Relaxed crystal structures

CdV2O4 (I41/a), relaxed in r2SCAN+U:
{"group": "I4_1/a", "origin": 2, "cell": {"a": 6.232, "c": 8.509}, "sites": [["Cd", "4a", 0, 0.25, 0.125], ["V", "8d", 0, 0, 0.5], ["O", "16f", 0.0096, 0.0369, 0.735]]}

Cu3VO4 (I-42m), relaxed in r2SCAN+U:
{"group": "I-42m", "cell": {"a": 4.537, "c": 8.929}, "sites": [["V", "2a", 0, 0, 0], ["Cu", "2b", 0, 0, 0.5], ["Cu", "4d", 0, 0.5, 0.25], ["O", "8i", 0.2242, 0.2242, 0.1134]]}

Cu3VO4 (I-42m), relaxed in HSE06:
{"group": "I-42m", "cell": {"a": 4.586, "c": 9.024}, "sites": [["V", "2a", 0, 0, 0], ["Cu", "2b", 0, 0, 0.5], ["Cu", "4d", 0, 0.5, 0.25], ["O", "8i", 0.2171, 0.2171, 0.1102]]}

VB3O6 (P-1), relaxed in r2SCAN+U:
{"group": "P-1", "cell": {"a": 5.324, "b": 7.089, "c": 7.09, "alpha": 119.91, "beta": 91.21, "gamma": 90.03}, "sites": [["V", "1a", 0, 0, 0], ["V", "1d", 0.5, 0, 0], ["B", "2i", 0.2478, 0.1836, 0.4468], ["B", "2i", 0.2502, 0.263, 0.816], ["B", "2i", 0.2518, 0.5529, 0.7361], ["O", "2i", 0.2439, 0.0368, 0.2295], ["O", "2i", 0.2493, 0.4819, 0.8852], ["O", "2i", 0.2501, 0.1139, 0.5964], ["O", "2i", 0.2505, 0.4032, 0.5171], ["O", "2i", 0.2516, 0.1923, 0.9629], ["O", "2i", 0.2546, 0.7699, 0.8068]]}

Ga2V3O8 (C2/m), relaxed in r2SCAN+U:
{"group": "C2/m", "cell": {"a": 12.353, "b": 3.051, "c": 9.529, "beta": 125.1}, "sites": [["Ga", "4i", 0.0381, 0, 0.2194], ["V", "4i", 0.7383, 0, 0.1361], ["V", "2d", 0, 0.5, 0.5], ["O", "4i", 0.3361, 0, 0.2851], ["O", "4i", 0.607, 0, 0.1924], ["O", "4i", 0.856, 0, 0.0438], ["O", "4i", 0.0555, 0, 0.4223]]}

VB3O6 (C2/c), relaxed in r2SCAN+U:
{"group": "C2/c", "cell": {"a": 7.833, "b": 11.858, "c": 5.335, "beta": 118.24}, "sites": [["V", "4a", 0, 0, 0], ["B", "4e", 0, 0.24, 0.25], ["B", "8f", 0.1401, 0.3816, 0.0126], ["O", "4e", 0, 0.1254, 0.25], ["O", "4e", 0, 0.5856, 0.25], ["O", "8f", 0.1125, 0.2952, 0.1582], ["O", "8f", 0.1869, 0.0639, 0.8685]]}

VB3O6 (P21/m), relaxed in r2SCAN+U:
{"group": "P2_1/m", "cell": {"a": 6.656, "b": 5.555, "c": 6.925, "beta": 116.92}, "sites": [["V", "2a", 0, 0, 0], ["B", "2e", 0.0656, 0.25, 0.386], ["B", "2e", 0.3872, 0.25, 0.3035], ["B", "2e", 0.8054, 0.25, 0.5605], ["O", "2e", 0.0084, 0.25, 0.5516], ["O", "2e", 0.2458, 0.25, 0.0837], ["O", "2e", 0.296, 0.25, 0.4486], ["O", "2e", 0.6119, 0.25, 0.3714], ["O", "2e", 0.8191, 0.25, 0.7635], ["O", "2e", 0.918, 0.25, 0.1697]]}
